Relaxed point defects in K2SnPdS4 (I4/mcm)

Each is one defect in a periodic cell, named by the atoms that it adds and removes. Nearby atoms may have rearranged, and its site needn't be the most stable one. Unless it was free, the lattice is the bulk crystal's, which may come from another functional.

S in place of one K atom (K15Pd8S33Sn8, charge +1), loosely relaxed in r2SCAN+rVV10:
64
Lattice="-7.5655 -7.5655 0 7.5655 -7.5655 0 0 0 13.4251" pbc="T T T"
K -0.063 -7.569 0.016
Pd 0.012 -11.518 0.08
Pd 3.868 -7.428 0.111
S -4.962 -6.304 1.574
S -1.227 -4.926 1.614
S 1.202 -2.566 1.59
S 1.186 -10.208 1.7
S -2.611 -8.793 1.667
S 2.533 -6.281 1.7
S -1.231 -12.594 1.786
S 5.192 -8.248 1.865
S 6.811 -6.993 2.355
Sn -3.906 -7.562 3.317
Sn 0 -3.715 3.309
K -3.837 -11.248 3.405
K -0.142 -7.536 3.352
K -3.745 -3.814 3.385
Sn 0.108 -11.295 3.548
Sn 3.572 -7.328 3.603
S -5.017 -8.797 5.036
S -2.631 -6.381 5.001
S 1.193 -5.015 4.959
S -1.254 -2.63 5.031
S -1.24 -10.15 5.126
S 2.506 -8.809 5.114
S 1.269 -12.565 5.151
S 4.865 -6.24 5.244
K 7.512 -7.613 6.346
Pd -3.789 -7.598 6.677
K -0.034 -7.576 6.721
K -3.743 -3.828 6.746
Pd -0.01 -3.845 6.657
Pd 0.004 -11.365 6.792
Pd 3.703 -7.584 6.834
K 3.708 -3.741 6.761
S -4.99 -8.8 8.343
S -2.543 -6.398 8.338
S 1.22 -5.074 8.313
S -1.197 -2.619 8.319
S 1.215 -12.582 8.423
S -1.212 -10.189 8.455
S 2.571 -8.853 8.493
S 4.96 -6.41 8.461
K 0.026 -0.071 9.894
Sn -3.742 -7.621 10.016
Sn 0.005 -3.861 9.984
Sn -0.004 -11.42 10.133
K 0.009 -7.615 10.079
K -3.745 -3.825 10.061
K 3.78 -3.843 10.061
Sn 3.796 -7.631 10.166
S -2.556 -8.819 11.742
S -4.899 -6.343 11.686
S -1.197 -5.03 11.709
S 1.266 -2.687 11.657
S -1.192 -12.681 11.816
S 1.164 -10.233 11.889
S 5.037 -8.742 11.916
S 2.559 -6.42 11.851
K -7.214 -7.743 13.147
K -3.831 -11.293 13.394
Pd -3.741 -7.561 13.381
K -3.727 -3.829 13.381
Pd 0.025 -3.81 13.356

S in place of one K atom (K15Pd8S33Sn8, charge +3), relaxed in r2SCAN+rVV10:
64
Lattice="-7.5655 -7.5655 0 7.5655 -7.5655 0 0 0 13.4251" pbc="T T T"
Pd 0.014 -11.452 0.016
Pd -3.877 -7.584 0.008
K 0.001 -7.562 0.021
Pd 3.871 -7.547 0.009
Pd -0.013 -3.68 0.021
K 0.002 -0.002 0.06
S -1.175 -12.648 1.67
S 1.214 -10.187 1.665
S -2.616 -8.779 1.666
S 5.07 -8.736 1.662
S -5.055 -6.372 1.65
S 2.621 -6.347 1.658
S -1.212 -4.938 1.666
S 1.181 -2.491 1.676
Sn -0.006 -11.376 3.347
K 3.789 -11.334 3.347
Sn 3.827 -7.556 3.348
Sn -3.806 -7.549 3.342
K 0.005 -7.562 3.351
S -7.507 -7.514 3.38
K 3.777 -3.777 3.353
Sn -0.001 -3.744 3.359
S 1.166 -12.654 5.026
S -1.217 -10.19 5.039
S 2.622 -8.775 5.029
S -5.087 -8.718 5.019
S 5.064 -6.373 5.047
S -2.623 -6.344 5.044
S 1.214 -4.941 5.047
S -1.179 -2.496 5.047
Pd -0.023 -11.467 6.684
K 3.779 -11.346 6.726
K 0.005 -7.566 6.678
Pd 3.877 -7.579 6.687
K 7.55 -7.571 6.667
Pd -3.89 -7.544 6.683
K 3.775 -3.78 6.725
Pd 0.016 -3.687 6.699
S -1.14 -10.18 8.32
S 2.609 -8.723 8.322
S -2.605 -6.425 8.328
S 1.151 -4.962 8.339
S 1.231 -12.595 8.372
S -5.025 -8.798 8.357
S 5.017 -6.336 8.376
S -1.229 -2.55 8.376
Sn 0.004 -11.4 10.064
Sn -3.833 -7.576 10.058
K 0 -7.563 10.065
Sn 3.825 -7.571 10.063
K 7.561 -7.567 10.071
K -3.778 -3.789 10.065
K 3.778 -3.79 10.064
Sn 0.004 -3.734 10.073
S -5.02 -6.339 11.748
S -1.232 -12.588 11.754
S 1.146 -10.177 11.807
S 5.014 -8.795 11.762
S -2.611 -8.723 11.798
S 2.597 -6.413 11.786
S -1.147 -4.958 11.805
S 1.23 -2.539 11.768
K 3.789 -11.338 13.403
K 3.782 -3.787 13.403

S in place of one K atom (K15Pd8S33Sn8, charge -1), relaxed in r2SCAN+rVV10:
64
Lattice="-7.5655 -7.5655 0 7.5655 -7.5655 0 0 0 13.4251" pbc="T T T"
K -3.78 -11.345 0.022
Pd -3.79 -7.559 0.005
K 0.026 -7.547 0.033
Pd 0.026 -3.798 0.084
K -7.476 -7.521 0.237
S 5.119 -9.173 0.922
S -1.226 -12.499 1.636
S 2.812 -6.489 1.629
S 1.225 -10.134 1.656
S -2.568 -8.726 1.682
S -4.963 -6.315 1.659
S 1.281 -2.629 1.719
S -1.159 -4.979 1.768
S 5.88 -8.561 2.729
Sn 0.03 -11.387 3.343
K 3.859 -11.214 3.311
K -3.749 -11.28 3.381
Sn -3.816 -7.522 3.368
K 0.07 -7.54 3.364
Sn 3.932 -7.39 3.539
Sn 0.041 -3.726 3.461
S -1.16 -10.105 5.016
S 1.288 -12.471 5.066
S -4.962 -8.764 5.059
S 2.611 -8.69 5.055
S -2.579 -6.327 5.057
S 1.263 -5.001 5.117
S 4.951 -6.089 5.242
S -1.161 -2.697 5.266
K 0 -15.085 6.39
Pd 0.034 -11.292 6.701
K 3.786 -11.322 6.724
Pd -3.777 -7.544 6.717
K -0.022 -7.529 6.717
K -3.826 -11.232 6.78
Pd 3.753 -7.459 6.762
Pd 0.055 -3.873 6.84
S 2.512 -8.758 8.341
S 1.2 -12.541 8.37
S -1.217 -10.111 8.37
S -5.016 -8.744 8.367
S -2.574 -6.337 8.403
S 4.974 -6.263 8.419
S -1.166 -2.618 8.448
S 1.278 -5.05 8.528
K 3.774 -11.342 10.036
K 7.546 -7.562 10.022
Sn 3.672 -7.484 10.004
K -3.785 -11.309 10.112
Sn -0.017 -11.337 10.057
Sn -3.788 -7.577 10.066
K -0.038 -7.568 10.091
Sn 0.024 -3.807 10.164
S 4.979 -8.774 11.52
S 1.208 -10.119 11.735
S -5.041 -6.407 11.738
S -1.212 -12.545 11.759
S -2.573 -8.773 11.769
S 2.514 -6.309 11.753
S -1.222 -5.004 11.835
S 1.21 -2.557 11.838
Pd 3.868 -7.612 13.25
K -3.914 -3.998 13.324
Pd -0.012 -11.308 13.413

S in place of one K atom (K15Pd8S33Sn8, charge -3), relaxed in r2SCAN+rVV10:
64
Lattice="-7.5655 -7.5655 0 7.5655 -7.5655 0 0 0 13.4251" pbc="T T T"
Pd -0.096 -11.337 0.039
Pd 3.735 -7.54 0.009
K -0.109 -7.654 0.068
K 0.049 -14.999 0.319
S -4.744 -6.03 1.273
S -1.488 -12.44 1.536
S 4.941 -8.753 1.649
S -1.199 -4.992 1.635
S 1.226 -2.648 1.634
S -2.953 -8.686 1.706
S 2.478 -6.413 1.679
S 1.123 -10.432 1.834
S 0.506 -14.617 3.349
Sn -4.529 -7.458 3.283
Sn 0.015 -3.799 3.346
Sn 0.108 -12.098 3.416
K -3.743 -11.311 3.351
K 3.805 -11.323 3.351
K -0.314 -7.882 3.353
Sn 3.788 -7.546 3.365
S -2.871 -6.438 4.869
S -1.125 -10.523 4.991
S 1.151 -5.098 5.037
S 2.582 -8.761 5.062
S 4.926 -6.339 5.089
S -1.188 -2.631 5.055
S -4.878 -9.053 5.153
S 1.538 -12.304 5.428
K -7.427 -7.515 6.381
K -0.087 -7.679 6.636
K -3.697 -11.409 6.738
Pd -3.776 -7.66 6.656
Pd 3.764 -7.558 6.73
Pd 0.024 -3.832 6.701
Pd 0.09 -11.277 6.846
K -3.574 -3.739 6.771
S -2.513 -6.35 8.282
S -4.973 -8.834 8.379
S 2.57 -8.771 8.419
S 5.021 -6.359 8.39
S 1.24 -5.032 8.386
S -1.115 -2.528 8.364
S 1.291 -12.467 8.547
S -1.253 -10.086 8.476
Sn -3.71 -7.57 9.969
K 0.054 -15.072 10.064
K -3.779 -11.342 10.066
K 3.832 -11.295 10.064
K 0.009 -7.55 10.065
Sn 3.779 -7.519 10.081
Sn 0.044 -3.775 10.056
Sn -0.005 -11.273 10.153
S -4.909 -6.277 11.575
S -1.267 -12.54 11.739
S -2.525 -8.816 11.65
S -1.21 -4.989 11.71
S 1.216 -10.076 11.842
S 5.032 -8.68 11.767
S 2.525 -6.324 11.754
S 1.201 -2.537 11.755
Pd -3.712 -7.469 13.277
K -3.846 -11.26 13.392
K 3.821 -11.138 13.357
Pd 0.007 -3.802 13.407

S in place of one K atom (K15Pd8S33Sn8, charge -2, atomic moments summing to 0.7 μB), loosely relaxed in r2SCAN+rVV10:
64
Lattice="-7.5655 -7.5655 0 7.5655 -7.5655 0 0 0 13.4251" pbc="T T T"
Pd -0.08 -11.331 0.025
K -0.079 -7.63 0.039
Pd 3.747 -7.578 0.008
K -0.031 -15.046 0.325
S -4.796 -6.224 1.27
S -1.46 -12.432 1.546
S -1.198 -4.98 1.64
S 4.944 -8.799 1.655
S -2.778 -8.725 1.663
S 2.518 -6.418 1.679
S 1.21 -2.599 1.653
S 1.15 -10.324 1.774
Sn -4.258 -7.504 3.284
K -3.791 -3.792 3.34
K 3.773 -3.787 3.345
Sn 0.038 -11.808 3.378
K -0.176 -7.742 3.352
Sn 3.815 -7.569 3.365
Sn -0.011 -3.759 3.35
S 0.736 -14.297 3.478
S -2.772 -6.412 4.915
S -1.171 -10.376 5.031
S 1.142 -5.051 5.036
S -4.891 -9.004 5.111
S 2.584 -8.772 5.058
S 4.956 -6.352 5.078
S -1.234 -2.618 5.058
S 1.394 -12.331 5.41
K -7.502 -7.595 6.464
Pd -3.78 -7.645 6.65
K -0.068 -7.647 6.651
Pd 3.777 -7.564 6.723
K 3.828 -3.854 6.728
Pd -0.012 -3.816 6.707
K -3.64 -3.756 6.772
Pd 0.004 -11.317 6.854
S -4.994 -8.834 8.342
S -2.538 -6.356 8.29
S 2.574 -8.775 8.398
S 5.018 -6.369 8.388
S 1.218 -5.015 8.379
S -1.164 -2.542 8.374
S 1.227 -12.514 8.52
S -1.264 -10.089 8.481
Sn -3.726 -7.605 9.96
K -7.539 -7.539 10.071
K 0.018 -7.545 10.059
Sn 3.785 -7.549 10.079
K -3.763 -3.769 10.065
Sn 0.027 -3.767 10.063
K 3.767 -3.801 10.064
Sn -0.024 -11.296 10.153
S -2.498 -8.846 11.612
S -4.928 -6.346 11.593
S -1.203 -4.987 11.732
S -1.26 -12.563 11.763
S 1.225 -10.103 11.82
S 5.019 -8.731 11.767
S 2.545 -6.349 11.76
S 1.196 -2.531 11.759
Pd -3.684 -7.545 13.251
K 3.808 -11.233 13.361
Pd 0.007 -3.781 13.413
K 3.705 -3.713 13.39

S in place of one Pd atom (K16Pd7S33Sn8, charge -2), loosely relaxed in r2SCAN+rVV10:
64
Lattice="-7.5655 -7.5655 0 7.5655 -7.5655 0 0 0 13.4251" pbc="T T T"
Pd 3.782 -7.553 0.017
Pd 0.004 -3.781 -0.001
K 3.481 -11.218 0.06
K 0.117 -7.882 0.056
S 1.233 -2.538 1.628
S -2.57 -8.744 1.672
S 5.037 -8.737 1.668
S -4.973 -6.338 1.66
S 2.59 -6.299 1.657
S -1.202 -4.971 1.666
S -1.253 -12.585 1.967
S 1.646 -9.689 2.199
Sn 0.139 -11.197 3.253
Sn 3.64 -7.686 3.346
Sn 0.035 -3.737 3.324
K -0.048 -15.071 3.361
K -3.738 -11.381 3.362
Sn -3.793 -7.554 3.364
K -0.037 -7.444 3.426
K -3.675 -3.802 3.429
S 1.245 -12.522 4.988
S -1.192 -10.092 4.981
S -5.006 -8.769 5.045
S 4.888 -6.44 5.041
S 1.207 -4.961 5.049
S -1.188 -2.56 5.043
S -2.584 -6.351 5.073
S 2.545 -8.786 5.172
Pd -0.013 -11.346 6.621
K 3.713 -11.303 6.738
Pd -3.791 -7.567 6.712
K 0.029 -7.623 6.736
K 7.498 -7.513 6.655
Pd -0.005 -3.777 6.712
K 3.81 -3.838 6.655
Pd 3.736 -7.591 6.76
S 1.184 -12.617 8.273
S -1.289 -10.149 8.26
S 4.97 -6.362 8.316
S -5.006 -8.78 8.356
S -2.582 -6.359 8.38
S 1.167 -5.007 8.382
S -1.235 -2.598 8.374
S 2.577 -8.762 8.514
Sn -0.217 -11.54 9.913
K 3.653 -3.762 10.002
K 0.01 -0.11 10.007
K 3.753 -11.354 10.071
Sn -3.797 -7.576 10.061
K -0.014 -7.586 10.072
Sn 3.868 -7.468 10.12
Sn -0.043 -3.808 10.095
S -1.59 -12.911 11.242
S 1.116 -10.227 11.487
S -2.578 -8.775 11.748
S -4.997 -6.353 11.74
S 4.977 -8.808 11.797
S 2.52 -6.365 11.791
S -1.237 -5.012 11.792
S 1.195 -2.575 11.755
S 0.247 -11.116 13.17
K -0.095 -14.676 13.385
K -3.377 -11.435 13.393
Pd -3.785 -7.56 13.421

S in place of one Pd atom (K16Pd7S33Sn8, charge -4), loosely relaxed in r2SCAN+rVV10:
64
Lattice="-7.5655 -7.5655 0 7.5655 -7.5655 0 0 0 13.4251" pbc="T T T"
Pd 3.781 -7.554 0.018
K 3.528 -11.249 0.056
K 0.094 -7.877 0.056
S 1.243 -2.526 1.64
S -2.549 -8.766 1.701
S 5.046 -8.752 1.694
S -4.995 -6.304 1.706
S 2.571 -6.286 1.702
S -1.212 -4.988 1.688
S -1.26 -12.596 1.955
S 1.648 -9.688 2.198
Sn 0.137 -11.205 3.248
Sn 3.65 -7.68 3.348
Sn 0.038 -3.739 3.325
K -0.031 -15.085 3.36
K -3.748 -11.365 3.361
Sn -3.784 -7.547 3.357
K -0.037 -7.44 3.419
K -3.667 -3.805 3.419
S 1.252 -12.532 4.965
S -1.191 -10.085 4.965
S -5.015 -8.783 5.009
S -2.56 -6.332 5.039
S 1.235 -4.976 5.009
S -1.198 -2.537 5.012
S 4.898 -6.434 5.053
S 2.548 -8.787 5.174
Pd -0.011 -11.343 6.624
K 3.74 -11.334 6.73
Pd -3.789 -7.57 6.708
K 0.002 -7.588 6.729
K 7.521 -7.538 6.661
Pd -0.009 -3.777 6.711
K 3.788 -3.798 6.664
Pd 3.733 -7.586 6.765
S 1.185 -12.623 8.295
S -1.295 -10.128 8.293
S 4.964 -6.351 8.323
S -5.034 -8.798 8.383
S -2.571 -6.344 8.406
S 1.173 -5.026 8.413
S -1.268 -2.576 8.413
S 2.56 -8.765 8.51
Sn -0.218 -11.53 9.924
K 3.64 -3.759 10.013
K 0.008 -0.106 10.009
K 3.76 -11.366 10.067
Sn -3.803 -7.583 10.058
K -0.027 -7.574 10.072
Sn 3.856 -7.475 10.123
Sn -0.051 -3.802 10.092
S -1.593 -12.907 11.252
S 1.138 -10.223 11.498
S -2.56 -8.811 11.697
S -5.02 -6.332 11.698
S 1.202 -2.559 11.73
S 4.993 -8.825 11.755
S 2.506 -6.353 11.77
S -1.249 -5.023 11.779
S 0.275 -11.139 13.171
K -0.071 -14.716 13.386
K -3.415 -11.416 13.399
Pd -3.782 -7.555 13.415
Pd 0.004 -3.782 13.423

S in place of one Pd atom (K16Pd7S33Sn8, charge -1, atomic moments summing to 0.7 μB), loosely relaxed in r2SCAN+rVV10:
64
Lattice="-7.5655 -7.5655 0 7.5655 -7.5655 0 0 0 13.4251" pbc="T T T"
K 3.647 -11.308 0.03
K 0.026 -7.687 0.032
Pd 3.777 -7.562 0.003
Pd 0.004 -3.779 -0.001
S 1.224 -2.55 1.641
S -2.577 -8.757 1.669
S 5.005 -8.765 1.661
S -4.987 -6.346 1.658
S 2.57 -6.331 1.651
S -1.205 -4.978 1.662
S -1.313 -12.65 1.894
S 1.461 -9.874 2.001
Sn 0.032 -11.304 3.276
Sn 3.736 -7.594 3.344
Sn 0.022 -3.753 3.337
Sn -3.793 -7.555 3.359
K -0.025 -7.501 3.401
K 7.54 -7.543 3.365
K -3.732 -3.793 3.4
K 3.791 -3.795 3.366
S 1.215 -12.531 5.015
S -1.2 -10.118 5.006
S -5.002 -8.767 5.046
S -1.2 -2.565 5.043
S 2.55 -8.78 5.072
S 4.934 -6.397 5.062
S -2.583 -6.35 5.061
S 1.206 -4.971 5.051
K -0.028 -15.088 6.686
K -3.758 -11.361 6.686
Pd 0.001 -11.329 6.662
K 3.745 -11.311 6.713
Pd -3.785 -7.566 6.71
K 0.023 -7.589 6.713
Pd 3.743 -7.586 6.724
Pd -0.006 -3.777 6.712
S 1.211 -12.56 8.329
S -1.232 -10.121 8.32
S 4.969 -6.367 8.325
S -4.999 -8.773 8.362
S -2.579 -6.354 8.375
S 1.187 -4.991 8.381
S -1.223 -2.579 8.371
S 2.559 -8.778 8.454
Sn -0.154 -11.479 9.984
K 3.699 -3.764 10.023
K 0.009 -0.068 10.023
Sn -3.791 -7.568 10.061
K -0.014 -7.554 10.054
Sn 3.823 -7.517 10.085
K -3.785 -3.789 10.054
Sn -0.022 -3.782 10.083
S -1.483 -12.815 11.38
S 1.184 -10.148 11.589
S -4.998 -6.351 11.745
S -2.577 -8.771 11.752
S 4.975 -8.796 11.774
S 2.541 -6.365 11.769
S -1.226 -4.994 11.774
S 1.202 -2.566 11.764
S 0.218 -11.115 13.231
K -0.069 -14.891 13.408
K -3.554 -11.403 13.408
Pd -3.787 -7.561 13.421

K in place of one S atom (K17Pd8S31Sn8, charge +1), relaxed in r2SCAN+rVV10:
64
Lattice="-7.5655 -7.5655 0 7.5655 -7.5655 0 0 0 13.4251" pbc="T T T"
Pd -3.79 -7.57 0.003
K 3.743 -3.79 0
K -0.011 -0.038 0
Pd -0.278 -11.631 0.216
K 1.908 -9.422 1.35
S 1.244 -2.538 1.636
S -2.539 -8.751 1.676
S 4.93 -8.833 1.678
S 2.511 -6.407 1.669
S -4.975 -6.319 1.667
S -1.162 -4.94 1.672
S -1.529 -12.879 1.795
Sn -0.066 -11.432 3.067
K -3.8 -11.313 3.383
K -7.537 -7.587 3.385
Sn -3.779 -7.553 3.37
Sn 3.866 -7.47 3.392
Sn 0.06 -3.725 3.36
K -0.098 -7.439 3.492
K -3.665 -3.876 3.49
S 1.156 -12.523 4.935
S -1.166 -10.195 4.917
S -4.993 -8.772 5.042
S 2.578 -8.761 4.972
S 1.232 -4.97 5.05
S -1.191 -2.552 5.042
S -2.583 -6.36 5.093
S 5.017 -6.327 5.12
Pd 0.002 -11.345 6.641
K 0.037 -15.089 6.715
K -3.741 -11.308 6.713
K 3.727 -11.346 6.731
Pd -3.794 -7.575 6.726
K -0.002 -7.615 6.73
Pd 3.773 -7.569 6.709
Pd 0.01 -3.771 6.699
S -1.22 -2.555 8.342
S 1.185 -12.519 8.392
S -1.178 -10.155 8.38
S -5.01 -8.793 8.373
S 2.558 -8.788 8.371
S -2.586 -6.368 8.391
S 4.979 -6.369 8.365
S 1.224 -4.996 8.352
K 3.749 -11.344 10.05
K 0.003 -7.593 10.049
Sn 0.034 -3.737 10.006
Sn -0.053 -11.386 10.14
Sn -3.803 -7.589 10.063
Sn 3.776 -7.576 10.053
K 7.555 -7.571 10.055
K 3.77 -3.794 10.054
S -1.326 -12.667 11.749
S -1.169 -4.942 11.696
S 1.226 -2.551 11.734
S -2.6 -8.791 11.77
S 4.962 -8.795 11.767
S -5.009 -6.382 11.761
S 2.55 -6.386 11.757
S 1.026 -10.319 12.077
K -0.236 -7.338 13.319
K -3.567 -4.012 13.321
Pd 3.813 -7.531 13.409
Pd 0.031 -3.749 13.396

K in place of one S atom (K17Pd8S31Sn8, charge +3), loosely relaxed in r2SCAN+rVV10:
64
Lattice="-7.5655 -7.5655 0 7.5655 -7.5655 0 0 0 13.4251" pbc="T T T"
Pd -0.307 -11.674 0.041
Pd -3.785 -7.56 -0.001
S 4.833 -8.915 1.616
S 2.423 -6.506 1.607
S -1.196 -4.973 1.647
S 1.198 -2.586 1.58
S -1.459 -12.811 1.745
S -2.519 -8.749 1.668
S -4.98 -6.291 1.657
K 1.588 -9.744 1.875
Sn 3.862 -7.471 3.269
Sn 0.028 -3.759 3.328
K 3.591 -3.63 3.275
K 0.136 -0.203 3.271
Sn -3.751 -7.516 3.351
K -0.11 -7.352 3.498
K -3.582 -3.878 3.499
Sn -0.757 -12.121 3.938
S -1.185 -10.091 5.048
S -4.962 -8.734 5.029
S 2.688 -8.65 5.005
S 5.112 -6.23 4.951
S 1.263 -4.942 5.022
S -1.162 -2.525 5.016
S 1.26 -12.557 5.072
S -2.563 -6.332 5.091
Pd 0.083 -11.269 6.747
K -3.795 -11.234 6.721
K -7.459 -7.584 6.725
Pd -3.767 -7.545 6.722
K 0.051 -7.465 6.743
Pd 3.904 -7.439 6.695
K -3.689 -3.728 6.744
Pd 0.056 -3.727 6.673
S 2.666 -8.68 8.248
S 1.253 -4.964 8.328
S -1.184 -2.531 8.32
S 1.262 -12.486 8.404
S -1.137 -10.079 8.387
S -4.97 -8.752 8.372
S -2.561 -6.343 8.385
S 5.079 -6.269 8.39
K -3.838 -11.289 10.036
K 3.797 -11.33 10.031
K -7.51 -7.615 10.036
K 0.014 -7.55 10.032
Sn 3.825 -7.524 10.016
Sn 0.027 -3.752 9.989
Sn -0.035 -11.371 10.073
Sn -3.769 -7.552 10.072
S -1.32 -12.66 11.692
S 4.947 -8.794 11.725
S 2.546 -6.399 11.715
S -1.196 -4.972 11.651
S 1.202 -2.577 11.726
S -2.599 -8.79 11.774
S -5.009 -6.373 11.763
S 0.979 -10.368 12.094
K -0.21 -7.356 13.29
K -3.577 -3.986 13.291
Pd 3.691 -7.65 13.363
Pd -0.01 -3.791 13.359
K 3.677 -3.788 13.377
K -0.006 -0.105 13.376

K in place of one S atom (K17Pd8S31Sn8, charge -1, atomic moments summing to 1.6 μB), relaxed in r2SCAN+rVV10:
64
Lattice="-7.5655 -7.5655 0 7.5655 -7.5655 0 0 0 13.4251" pbc="T T T"
Pd -3.779 -7.558 0.002
K 7.498 -7.531 0.008
K 3.816 -3.848 0.01
Pd -0.215 -11.567 0.117
K 1.946 -9.362 1.136
S 1.242 -2.538 1.627
S 4.971 -8.849 1.739
S -2.521 -8.745 1.684
S -4.968 -6.299 1.677
S 2.49 -6.346 1.749
S -1.177 -4.952 1.668
S -1.367 -12.723 1.865
Sn 0.133 -11.25 3.157
K 0.022 -15.104 3.39
K -3.742 -11.313 3.385
Sn -3.755 -7.527 3.365
Sn 3.863 -7.467 3.382
Sn 0.056 -3.737 3.353
K -0.057 -7.515 3.5
K -3.729 -3.836 3.498
S -1.2 -10.194 5.027
S -4.974 -8.757 5.032
S 2.577 -8.767 4.978
S 1.242 -4.979 5.023
S -1.189 -2.549 5.028
S 1.159 -12.566 5.051
S -2.56 -6.341 5.094
S 5.016 -6.331 5.124
K 0.016 -15.102 6.719
K -3.749 -11.329 6.714
Pd 0.006 -11.34 6.714
K 3.712 -11.326 6.736
Pd -3.783 -7.559 6.721
K 0.019 -7.631 6.734
Pd 3.773 -7.567 6.711
Pd 0.006 -3.78 6.703
S 1.202 -12.548 8.427
S -1.21 -10.132 8.415
S -5 -8.784 8.36
S 2.561 -8.78 8.384
S -2.575 -6.358 8.395
S 4.975 -6.368 8.365
S 1.219 -5.009 8.376
S -1.235 -2.559 8.378
K 3.756 -3.802 10.048
Sn 0.028 -3.744 10.02
K -0.015 -0.018 10.046
Sn -0.079 -11.406 10.127
K 3.728 -11.311 10.056
Sn -3.797 -7.585 10.062
K 0.037 -7.611 10.056
Sn 3.787 -7.565 10.081
S -1.381 -12.719 11.626
S 5.019 -8.832 11.695
S -5.014 -6.374 11.745
S 2.517 -6.341 11.706
S -1.186 -4.958 11.705
S 1.226 -2.555 11.75
S -2.593 -8.799 11.752
S 1.093 -10.247 11.906
K -0.201 -7.351 13.314
K -3.586 -3.968 13.314
Pd 3.876 -7.47 13.401
Pd 0.022 -3.754 13.399

K in place of one S atom (K17Pd8S31Sn8, charge -3), loosely relaxed in r2SCAN+rVV10:
64
Lattice="-7.5655 -7.5655 0 7.5655 -7.5655 0 0 0 13.4251" pbc="T T T"
K -0.072 -15.023 0.009
K -3.678 -11.418 0.011
Pd -3.784 -7.56 0.003
Pd -0.183 -11.531 0.083
K 1.934 -9.376 1.08
S 1.279 -2.5 1.639
S 4.968 -8.837 1.738
S -2.507 -8.748 1.693
S -4.975 -6.277 1.695
S -1.182 -4.953 1.736
S 2.5 -6.35 1.757
S -1.281 -12.635 1.876
Sn 0.218 -11.169 3.213
Sn 0.094 -3.699 3.348
K 0.024 -15.035 3.386
K -3.676 -11.317 3.38
Sn -3.757 -7.529 3.364
Sn 3.842 -7.492 3.409
K -0.062 -7.501 3.508
K -3.711 -3.837 3.503
S -4.99 -8.775 5.003
S 2.549 -8.801 4.968
S 1.267 -4.975 5.007
S -1.18 -2.522 5.013
S 1.174 -12.593 5.089
S -1.221 -10.178 5.065
S -2.544 -6.325 5.064
S 5.025 -6.329 5.103
Pd -0.012 -11.36 6.736
K 3.69 -11.352 6.748
K -3.749 -11.317 6.713
K -0.006 -7.654 6.747
Pd -3.781 -7.569 6.717
Pd 3.773 -7.572 6.711
K -7.539 -7.539 6.718
Pd 0.006 -3.774 6.694
S 1.192 -12.571 8.436
S -1.231 -10.141 8.428
S -5.023 -8.802 8.389
S 2.572 -8.768 8.418
S -2.572 -6.351 8.415
S 4.975 -6.362 8.364
S 1.212 -5.026 8.371
S -1.258 -2.558 8.38
K 3.715 -3.793 10.037
Sn 0.024 -3.745 10.013
K -0.01 -0.051 10.036
Sn -0.129 -11.459 10.134
K 3.695 -11.313 10.062
Sn -3.805 -7.587 10.064
K 0.037 -7.641 10.061
Sn 3.819 -7.531 10.103
S -1.508 -12.844 11.47
S 5.012 -8.852 11.714
S -2.586 -8.812 11.738
S -5.026 -6.36 11.735
S 2.503 -6.356 11.738
S -1.198 -4.975 11.667
S 1.247 -2.535 11.694
S 1.063 -10.279 11.86
K -0.259 -7.313 13.332
K -3.546 -4.024 13.331
Pd 3.875 -7.477 13.416
Pd 0.031 -3.747 13.398

K in place of one S atom (K17Pd8S31Sn8, charge +2, atomic moments summing to 0.8 μB), loosely relaxed in r2SCAN+rVV10:
64
Lattice="-7.5655 -7.5655 0 7.5655 -7.5655 0 0 0 13.4251" pbc="T T T"
Pd -0.292 -11.644 0.004
Pd -3.783 -7.561 0.002
S 4.836 -8.918 1.623
S 2.421 -6.505 1.614
S -1.196 -4.974 1.646
S 1.205 -2.579 1.571
S -1.399 -12.748 1.73
S -2.515 -8.742 1.675
S -4.969 -6.291 1.666
K 1.528 -9.8 1.829
Sn 3.847 -7.488 3.279
Sn 0.034 -3.755 3.319
K 3.61 -3.638 3.264
K 0.133 -0.183 3.261
Sn -3.742 -7.511 3.355
K -0.096 -7.366 3.505
K -3.6 -3.87 3.504
Sn -0.746 -12.108 3.928
S -4.957 -8.733 5.031
S 2.655 -8.684 4.987
S 5.095 -6.248 4.961
S 1.265 -4.938 5.018
S -1.159 -2.524 5.01
S 1.262 -12.553 5.086
S -1.181 -10.087 5.064
S -2.553 -6.326 5.096
K -3.768 -11.237 6.725
K -7.46 -7.558 6.728
Pd -3.76 -7.54 6.727
Pd 3.876 -7.468 6.685
Pd 0.057 -3.724 6.67
Pd 0.082 -11.27 6.768
K 0.057 -7.492 6.763
K -3.715 -3.724 6.764
S 2.661 -8.686 8.287
S 1.248 -4.961 8.326
S -1.183 -2.534 8.318
S 1.249 -12.484 8.427
S -1.135 -10.092 8.411
S -4.968 -8.75 8.372
S -2.556 -6.338 8.394
S 5.051 -6.297 8.355
K -3.819 -11.306 10.03
K -7.527 -7.594 10.032
Sn 3.838 -7.511 10.042
Sn 0.023 -3.752 9.993
Sn -0.039 -11.374 10.149
K 3.753 -11.303 10.051
Sn -3.768 -7.551 10.075
K 0.041 -7.591 10.05
S -1.394 -12.73 11.587
S 4.955 -8.804 11.736
S 2.538 -6.394 11.727
S -1.199 -4.975 11.654
S 1.202 -2.575 11.726
S -2.601 -8.791 11.774
S -5.009 -6.376 11.765
S 1.066 -10.276 12.02
K -0.199 -7.382 13.283
K -3.605 -3.974 13.284
Pd 3.691 -7.652 13.375
Pd -0.01 -3.791 13.357
K 3.739 -3.817 13.361
K -0.034 -0.039 13.36
